Relaxed structures from a DFT study of one W atom on free-standing monolayer 1H-WS2 with a vacancy of one W and all its six S neighbours

They can include metastable forms and reference structures, such as a clean host or a free molecule. Learned potentials proposed many of the starting structures, and made any amorphous part.

A slab (S48W27), relaxed in r2SCAN+rVV10:
75
Lattice="14.2655 8.2362 0 -14.2655 8.2362 0 0 0 17" pbc="T T F"
S 2.972 1.734 6.784
S -1.535 4.434 6.798
S 1.538 4.493 6.779
S -7.979 4.606 6.806
S -4.767 4.551 6.768
S 4.724 4.555 6.801
S 7.931 4.594 6.804
S -6.394 7.331 6.803
S -3.177 7.285 6.809
S -0.013 7.307 6.804
S 3.152 7.327 6.8
S 6.367 7.344 6.809
S 9.658 7.348 6.798
S -9.683 7.37 6.815
S -7.993 10.077 6.805
S -4.77 10.078 6.8
S -1.583 10.103 6.801
S 1.542 10.119 6.805
S 4.719 10.107 6.803
S 7.94 10.088 6.768
S -3.122 12.893 6.779
S 3.041 12.936 6.815
S -0.016 13.03 6.784
S -2.941 1.697 6.928
W -4.737 2.735 8.292
W 1.404 2.66 8.319
W -3.162 5.405 8.345
W 3.139 5.469 8.347
W 8.003 8.271 8.345
W -3.167 11.019 8.347
W -1.601 13.925 8.319
W -1.286 2.59 8.388
W 4.656 2.717 8.351
W -0.013 5.438 8.357
W -9.599 5.542 8.36
W -6.364 5.493 8.356
W 6.332 5.495 8.354
W 9.549 5.528 8.357
W 11.379 8.054 8.387
W -11.355 8.178 8.354
W -4.78 8.232 8.356
W -1.593 8.24 8.354
W -8.008 8.252 8.356
W 1.562 8.256 8.358
W 4.746 8.259 8.356
W -6.369 10.991 8.358
W 3.114 11.045 8.357
W 6.326 11 8.356
W -0.025 11.081 8.351
W 1.505 13.98 8.355
W -0.23 0.132 8.792
S 2.929 1.735 9.907
S -1.556 4.41 9.909
S -4.744 4.515 9.886
S 1.542 4.467 9.891
S -7.978 4.605 9.907
S 4.718 4.556 9.903
S 7.933 4.597 9.911
S -6.391 7.331 9.91
S -3.179 7.277 9.898
S -0.015 7.303 9.911
S 3.152 7.319 9.908
S 6.373 7.35 9.898
S -9.689 7.377 9.897
S 9.668 7.378 9.909
S -7.998 10.077 9.909
S -4.763 10.082 9.908
S -1.587 10.107 9.903
S 1.539 10.123 9.909
S 4.721 10.105 9.91
S 7.983 10.086 9.886
S -3.098 12.903 9.891
S 3.032 12.937 9.898
S -0.039 13.067 9.907
S -1.784 1.03 10.232

A slab (S48W27, net moment 2 μB), relaxed in r2SCAN+rVV10:
75
Lattice="14.2655 8.2362 0 -14.2655 8.2362 0 0 0 17" pbc="T T F"
S -1.349 0.859 6.854
S 2.881 1.747 6.939
S -1.581 4.384 6.945
S -8.026 4.633 6.948
S -4.826 4.613 6.906
S 1.532 4.633 6.897
S 4.704 4.586 6.949
S 7.915 4.62 6.947
S -0.055 7.336 6.938
S -6.468 7.365 6.943
S 3.154 7.375 6.939
S -8.052 10.102 6.95
S -4.824 10.073 6.94
S -1.631 10.09 6.946
S 1.518 10.113 6.942
S 4.695 10.127 6.941
S 7.913 10.121 6.915
S -3.172 12.846 6.924
S 3.011 12.927 6.948
S -0.046 12.966 6.915
S -3.226 7.279 6.961
S -9.766 7.381 6.96
S 6.399 7.386 6.971
S 9.752 7.421 6.955
W -0.991 2.66 8.5
W 4.598 2.733 8.498
W -4.908 2.878 8.5
W 1.417 2.919 8.498
W -3.236 5.397 8.5
W -6.427 5.54 8.499
W -0.047 5.494 8.499
W 3.15 5.545 8.498
W 6.323 5.516 8.499
W 9.544 5.542 8.499
W 11.558 7.836 8.5
W -11.449 8.162 8.498
W -4.839 8.237 8.499
W -1.635 8.244 8.499
W -8.084 8.278 8.499
W 1.539 8.269 8.499
W 4.745 8.295 8.499
W 8.049 8.346 8.5
W -6.409 11.006 8.499
W -3.224 10.988 8.499
W -0.053 11.046 8.499
W 3.086 11.046 8.499
W 6.288 11.019 8.5
W -1.64 13.776 8.5
W 4.611 13.788 8.499
W 1.463 13.92 8.5
W -0.074 16.293 8.5
S 4.703 4.585 10.048
S -3.226 7.279 10.038
S -9.766 7.381 10.037
S 6.399 7.385 10.027
S 9.751 7.42 10.045
S -8.053 10.103 10.047
S -1.349 0.859 10.146
S 2.881 1.748 10.057
S -1.581 4.385 10.054
S -8.027 4.633 10.05
S -4.826 4.613 10.093
S 1.532 4.633 10.1
S 7.915 4.62 10.051
S -0.055 7.336 10.06
S -6.468 7.365 10.055
S 3.154 7.375 10.058
S -4.825 10.074 10.058
S -1.631 10.09 10.053
S 1.518 10.113 10.057
S 4.695 10.127 10.057
S 7.913 10.12 10.084
S -3.172 12.845 10.075
S 3.011 12.926 10.051
S -0.046 12.965 10.085

A slab (S48W27), relaxed in r2SCAN+rVV10:
75
Lattice="14.2655 8.2362 0 -14.2655 8.2362 0 0 0 17" pbc="T T F"
S -0.005 14.408 6.768
S -1.55 4.39 7.102
S 1.54 4.389 7.102
S -4.733 4.503 7.091
S 4.723 4.503 7.091
S -9.63 7.334 7.109
S -6.355 7.302 7.091
S -3.158 7.268 7.089
S -0.005 7.257 7.092
S 3.148 7.268 7.089
S 6.345 7.302 7.091
S 9.621 7.334 7.109
S -11.302 9.901 7.093
S 11.292 9.901 7.092
S -7.965 10.041 7.097
S 7.955 10.041 7.097
S -4.719 10.077 7.102
S -1.543 10.103 7.113
S 1.534 10.103 7.113
S 4.709 10.077 7.102
S -6.323 12.804 7.088
S 6.313 12.804 7.088
S -3.047 12.916 7.09
S 3.037 12.916 7.09
W -0.006 16.203 8.208
W -1.41 2.546 8.644
W 1.4 2.545 8.645
W -3.148 5.407 8.643
W -0.005 5.384 8.639
W 3.138 5.407 8.643
W -6.339 5.457 8.642
W 6.329 5.457 8.642
W -4.744 8.213 8.644
W -1.581 8.211 8.643
W 1.571 8.211 8.643
W 4.735 8.213 8.644
W -9.589 10.906 8.648
W 9.579 10.906 8.648
W -6.345 10.969 8.645
W 6.335 10.969 8.645
W -4.708 13.738 8.643
W 4.698 13.738 8.643
W -1.606 14.059 8.612
W 1.596 14.059 8.612
W -11.264 8.118 8.68
W 11.255 8.119 8.68
W -7.964 8.216 8.653
W 7.954 8.216 8.653
W -3.105 11.027 8.654
W -0.005 10.999 8.709
W 3.096 11.027 8.654
S -0.005 13.073 10.072
S -1.546 4.398 10.184
S 1.536 4.397 10.185
S -4.736 4.508 10.194
S 4.726 4.508 10.195
S -9.61 7.318 10.22
S -6.349 7.299 10.2
S -3.157 7.265 10.197
S -0.005 7.255 10.193
S 3.148 7.265 10.197
S 6.339 7.299 10.2
S 9.6 7.318 10.22
S -11.282 9.939 10.215
S 11.272 9.94 10.215
S -7.964 10.046 10.199
S 7.954 10.046 10.198
S -4.727 10.074 10.191
S -1.564 10.065 10.232
S 1.554 10.065 10.232
S 4.717 10.074 10.191
S -6.327 12.804 10.196
S 6.317 12.804 10.196
S -3.078 12.922 10.202
S 3.068 12.922 10.202

A slab (S48W27, net moment 2 μB), relaxed in r2SCAN+rVV10:
75
Lattice="14.2655 8.2362 0 -14.2655 8.2362 0 0 0 17" pbc="T T F"
S -2.962 1.71 6.946
S 2.953 1.709 6.946
S -0.004 13.06 6.946
S -1.537 4.429 6.954
S 1.529 4.429 6.953
S -4.727 4.534 6.953
S 4.719 4.533 6.953
S -7.951 4.59 6.951
S 7.943 4.59 6.951
S -6.371 7.322 6.952
S -3.16 7.3 6.952
S -0.004 7.298 6.952
S 3.152 7.3 6.952
S 6.363 7.322 6.952
S -9.668 7.352 6.954
S 9.661 7.352 6.953
S -7.984 10.063 6.953
S -4.746 10.092 6.952
S -1.567 10.118 6.954
S 1.559 10.118 6.953
S 4.738 10.092 6.952
S 7.975 10.063 6.953
S -3.071 12.933 6.954
S 3.064 12.933 6.954
W -0.006 0.003 8.5
W -1.378 2.584 8.501
W 1.369 2.584 8.501
W -4.668 2.694 8.5
W 4.659 2.694 8.5
W -3.142 5.437 8.501
W -0.004 5.42 8.501
W 3.133 5.437 8.5
W -9.577 5.529 8.501
W -6.339 5.478 8.5
W 6.331 5.478 8.5
W 9.569 5.529 8.5
W -11.346 8.136 8.501
W 11.338 8.137 8.501
W -7.994 8.238 8.5
W -4.759 8.238 8.5
W -1.579 8.25 8.5
W 1.571 8.25 8.5
W 4.751 8.238 8.5
W 7.986 8.238 8.5
W -6.359 10.986 8.5
W -3.142 11.04 8.5
W 3.134 11.039 8.5
W 6.351 10.986 8.5
W -0.004 11.09 8.501
W -1.554 13.994 8.501
W 1.546 13.994 8.501
S -1.537 4.43 10.048
S 1.529 4.429 10.047
S -4.728 4.534 10.047
S 4.719 4.534 10.047
S -7.95 4.59 10.049
S 7.942 4.59 10.049
S -6.371 7.322 10.048
S -3.16 7.301 10.048
S -0.004 7.298 10.05
S 3.152 7.3 10.048
S 6.363 7.322 10.048
S -9.668 7.352 10.047
S 9.66 7.352 10.047
S -7.983 10.063 10.047
S -4.747 10.092 10.048
S -1.567 10.118 10.047
S 1.559 10.118 10.047
S 4.739 10.091 10.048
S 7.975 10.062 10.047
S -3.072 12.933 10.047
S 3.065 12.932 10.048
S -2.963 1.71 10.054
S 2.954 1.709 10.054
S -0.004 13.059 10.054
